Relaxed structures: P4/nmm LaCuOS(001) on P63mc BeO(10-10)

3 cells of LaCuOS(001) on 4 of BeO(10-10), with [110] along [1-210]; the film is strained by +3.8% and −4.1% in the plane and +0.2% along its normal. The learned potential PET-MAD placed the film on the substrate, for up to three pairs of terminations. DFT then relaxed up to 6 Å on each side of the interface, with the rest of the substrate held and the rest of the film rigid, and the same atoms of each slab alone.

The interface (56 Be, 18 Cu, 18 La, 74 O and 18 S atoms), relaxed in r2SCAN+rVV10:
184
Lattice="-5.3774 0 0 -2.6887 -8.7324 0 0 0 56" pbc="T T F"
O -5.379 -5.989 7.395
O -2.69 -5.989 7.395
O -5.379 -1.623 7.395
O -2.69 -1.623 7.395
Be -5.379 -4.506 7.618
Be -2.69 -4.506 7.618
Be -5.379 -0.14 7.618
Be -2.69 -0.14 7.618
Be -6.723 -6.535 8.029
Be -4.034 -6.535 8.029
Be -4.034 -2.169 8.029
Be -1.345 -2.169 8.029
O -6.724 -8.194 8.095
O -4.035 -8.194 8.095
O -4.035 -3.828 8.095
O -1.346 -3.828 8.095
O -6.723 -6.01 9.687
O -4.034 -6.01 9.687
Be -6.722 -4.381 9.718
Be -4.033 -4.381 9.718
O -4.034 -1.644 9.687
O -1.345 -1.644 9.687
Be -4.033 -0.015 9.718
Be -1.344 -0.015 9.718
O -5.377 -8.195 10.446
O -2.689 -8.195 10.446
Be -5.378 -6.539 10.439
Be -2.689 -6.539 10.439
O -5.377 -3.829 10.446
O -2.689 -3.829 10.446
Be -5.378 -2.173 10.439
Be -2.689 -2.173 10.439
O -5.377 -6.017 12
O -2.689 -6.017 12
Be -5.377 -4.366 12
Be -2.689 -4.366 12
O -5.377 -1.65 12
O -2.689 -1.65 12
Be -2.689 0 12
Be 0 0 12
O -6.722 -8.2 12.777
O -4.033 -8.2 12.777
Be -6.722 -6.55 12.777
Be -4.033 -6.55 12.777
O -4.033 -3.833 12.777
O -1.344 -3.833 12.777
Be -4.033 -2.183 12.777
Be -1.344 -2.183 12.777
O -6.722 -6.017 14.329
O -4.033 -6.017 14.329
Be -4.033 -4.366 14.329
Be -1.344 -4.366 14.329
O -4.033 -1.65 14.329
O -1.344 -1.65 14.329
Be -4.033 0 14.329
Be -1.344 0 14.329
O -5.377 -8.2 15.105
O -2.689 -8.2 15.105
Be -5.377 -6.55 15.105
Be -2.689 -6.55 15.105
O -5.377 -3.833 15.105
O -2.689 -3.833 15.105
Be -5.377 -2.183 15.105
Be -2.689 -2.183 15.105
O -5.377 -6.017 16.657
O -2.689 -6.017 16.657
Be -5.377 -4.366 16.657
Be -2.689 -4.366 16.657
O -5.377 -1.65 16.657
O -2.689 -1.65 16.657
Be -2.689 0 16.657
Be 0 0 16.657
O -6.722 -8.2 17.433
O -4.033 -8.2 17.433
Be -6.722 -6.55 17.433
Be -4.033 -6.55 17.433
O -4.033 -3.833 17.433
O -1.344 -3.833 17.433
Be -4.033 -2.183 17.433
Be -1.344 -2.183 17.433
Be -6.724 -8.73 18.99
Be -4.033 -8.726 18.985
O -6.725 -6.012 18.99
O -4.031 -6.011 18.995
Be -4.034 -4.356 19
Be -1.349 -4.359 18.997
O -4.028 -1.655 18.999
O -1.347 -1.65 18.981
O -5.375 -8.199 19.73
O -2.693 -8.192 19.734
Be -5.383 -6.563 19.73
Be -2.682 -6.563 19.738
Be -5.394 -2.188 19.741
O -5.387 -3.829 19.756
O -2.687 -3.83 19.773
Be -2.666 -2.191 19.756
Be -5.389 -8.728 21.338
O -5.372 -6 21.324
O -5.39 -1.644 21.305
Be -8.05 -8.727 21.357
O -2.68 -5.998 21.373
Be -5.39 -4.344 21.363
Be -2.688 -4.335 21.395
O -2.649 -1.648 21.368
Be -4.036 -6.636 21.85
Be -4.031 -2.233 21.821
O -6.717 -8.193 21.977
O -4.034 -8.148 21.992
Be -6.695 -6.68 21.974
O -4.053 -3.752 22.035
O -1.342 -3.841 22.109
Be -1.299 -2.242 22.148
Cu -6.822 -5.025 23.855
Cu -4.453 -8.37 23.99
Cu -4.527 -3.094 24.021
S -0.726 -1.582 24.397
S -5.811 -6.808 24.762
S -3.072 -4.21 25.186
La -3.081 -6.974 26.575
La -3.065 -1.283 26.56
La -5.766 -4.154 26.697
O -7.115 -8.511 27.773
O -4.421 -8.511 27.775
O -1.737 -5.61 27.94
O -4.42 -2.653 27.895
O -1.736 -2.648 27.918
O -4.42 -5.615 27.957
La -5.767 -7.098 29.13
La -0.384 -1.183 29.126
La -3.077 -4.125 29.186
S -3.066 -7.037 30.786
S -5.755 -4.126 30.786
S -3.066 -1.215 30.786
Cu -7.1 -8.49 32.13
Cu -4.411 -8.491 32.13
Cu -4.411 -5.58 32.13
Cu -1.722 -5.58 32.13
Cu -4.411 -2.669 32.13
Cu -1.722 -2.669 32.13
S -5.755 -7.037 33.475
S -3.066 -4.126 33.475
S -0.378 -1.215 33.475
La -3.068 -7.036 35.105
La -5.756 -4.125 35.105
La -3.068 -1.214 35.105
O -7.1 -8.491 36.373
O -4.412 -8.492 36.373
O -4.411 -5.58 36.373
O -1.724 -5.581 36.373
O -4.412 -2.67 36.373
O -1.723 -2.669 36.373
La -5.755 -7.035 37.64
La -3.067 -4.124 37.64
La -0.378 -1.213 37.64
S -3.066 -7.037 39.271
S -5.755 -4.126 39.271
S -3.066 -1.215 39.271
Cu -7.1 -8.49 40.615
Cu -4.411 -8.491 40.615
Cu -4.411 -5.58 40.615
Cu -1.722 -5.58 40.615
Cu -4.411 -2.669 40.615
Cu -1.722 -2.669 40.615
S -5.755 -7.037 41.96
S -3.066 -4.126 41.96
S -0.378 -1.215 41.96
La -3.067 -7.036 43.56
La -5.756 -4.125 43.56
La -3.067 -1.214 43.56
O -7.099 -8.492 44.84
O -4.411 -8.492 44.822
O -4.41 -5.581 44.84
O -1.722 -5.581 44.822
O -4.411 -2.67 44.822
O -1.722 -2.671 44.84
La -5.756 -7.034 46.082
La -3.068 -4.123 46.082
La -0.379 -1.212 46.082
S -3.061 -7.059 47.844
S -5.75 -4.148 47.844
S -3.061 -1.237 47.844
Cu -7.088 -8.509 48.624
Cu -4.399 -5.598 48.624
Cu -1.71 -2.687 48.624

The strained slab of P4/nmm LaCuOS(001) alone (18 Cu, 18 La, 18 O and 18 S atoms), relaxed in r2SCAN+rVV10:
72
Lattice="-5.3774 0 0 -2.6887 -8.7324 0 0 0 38.4" pbc="T T F"
Cu -4.221 -8.421 6.918
Cu -6.907 -5.509 6.918
Cu -4.22 -2.599 6.918
S -5.571 -6.971 7.684
S -2.882 -4.06 7.684
S -5.571 -1.149 7.684
La -2.892 -6.942 9.45
La -5.581 -4.031 9.451
La -2.892 -1.121 9.45
O -6.924 -8.401 10.728
O -4.235 -8.4 10.711
O -6.923 -5.49 10.711
O -4.236 -5.49 10.728
O -4.234 -2.579 10.711
O -1.547 -2.579 10.728
La -5.58 -6.945 11.986
La -2.891 -4.034 11.986
La -5.58 -1.123 11.986
S -2.892 -6.943 13.614
S -5.58 -4.033 13.614
S -2.892 -1.122 13.614
Cu -6.926 -8.397 14.958
Cu -4.237 -8.397 14.958
Cu -6.925 -5.487 14.958
Cu -4.237 -5.486 14.958
Cu -4.237 -2.576 14.958
Cu -1.548 -2.575 14.958
S -5.581 -6.944 16.303
S -2.892 -4.033 16.303
S -5.581 -1.122 16.303
La -2.893 -6.942 17.934
La -5.582 -4.032 17.934
La -2.893 -1.121 17.934
O -6.926 -8.397 19.201
O -4.238 -8.398 19.201
O -6.927 -5.488 19.201
O -4.237 -5.487 19.201
O -4.238 -2.577 19.201
O -1.548 -2.576 19.201
La -5.581 -6.941 20.468
La -2.893 -4.03 20.468
La -5.581 -1.119 20.468
S -2.892 -6.943 22.099
S -5.58 -4.033 22.099
S -2.892 -1.122 22.099
Cu -6.926 -8.397 23.443
Cu -4.237 -8.397 23.443
Cu -6.925 -5.487 23.443
Cu -4.237 -5.486 23.443
Cu -4.237 -2.576 23.443
Cu -1.548 -2.575 23.443
S -5.581 -6.944 24.788
S -2.892 -4.033 24.788
S -5.581 -1.122 24.788
La -2.893 -6.942 26.388
La -5.582 -4.032 26.388
La -2.893 -1.121 26.388
O -4.237 -8.398 27.65
O -6.925 -5.487 27.65
O -4.237 -2.576 27.65
O -6.925 -8.399 27.668
O -4.236 -5.488 27.668
O -1.547 -2.577 27.668
La -5.582 -6.941 28.91
La -2.893 -4.03 28.91
La -5.582 -1.119 28.91
S -2.886 -6.965 30.672
S -5.575 -4.055 30.672
S -2.886 -1.144 30.672
Cu -6.913 -8.416 31.452
Cu -4.225 -5.505 31.452
Cu -1.536 -2.594 31.452
